Relaxed crystal structures

KFeMo2O8 (C2/c), relaxed in r2SCAN+U:
{"group": "C2/c", "cell": {"a": 9.866, "b": 5.606, "c": 14.361, "beta": 90.8}, "sites": [["K", "4e", 0, 0.0542, 0.25], ["Fe", "4a", 0, 0, 0], ["Mo", "8f", 0.1711, 0.4779, 0.6186], ["O", "8f", 0.0766, 0.2097, 0.5998], ["O", "8f", 0.0924, 0.2795, 0.0601], ["O", "8f", 0.1584, 0.0596, 0.4185], ["O", "8f", 0.1729, 0.4592, 0.2359]]}

RbFeMo2O8 (P-3m1), relaxed in r2SCAN+U:
{"group": "P-3m1", "cell": {"a": 5.708, "c": 7.472}, "sites": [["Rb", "1a", 0, 0, 0], ["Fe", "1b", 0, 0, 0.5], ["Mo", "2d", "1/3", "2/3", 0.2673], ["O", "2d", "1/3", "2/3", 0.0368], ["O", "6i", 0.1623, 0.8377, 0.3413]]}

CsFeMo2O8 (P-3m1), relaxed in r2SCAN+U:
{"group": "P-3m1", "cell": {"a": 5.726, "c": 8.026}, "sites": [["Cs", "1a", 0, 0, 0], ["Fe", "1b", 0, 0, 0.5], ["Mo", "2d", "1/3", "2/3", 0.2856], ["O", "2d", "1/3", "2/3", 0.0708], ["O", "6i", 0.1626, 0.8374, 0.3535]]}

GaVMoO7 (P-1), relaxed in r2SCAN+U:
{"group": "P-1", "cell": {"a": 5.507, "b": 6.615, "c": 7.866, "alpha": 96.4, "beta": 90.56, "gamma": 101.26}, "sites": [["Ga", "2i", 0.1734, 0.1905, 0.0933], ["V", "2i", 0.3118, 0.7411, 0.1648], ["Mo", "2i", 0.29, 0.7109, 0.6101], ["O", "2i", 0.055, 0.812, 0.7185], ["O", "2i", 0.1088, 0.8773, 0.0736], ["O", "2i", 0.2092, 0.4902, 0.1104], ["O", "2i", 0.2202, 0.4475, 0.5969], ["O", "2i", 0.3325, 0.7969, 0.3937], ["O", "2i", 0.4091, 0.1906, 0.9123], ["O", "2i", 0.4361, 0.2026, 0.2624]]}
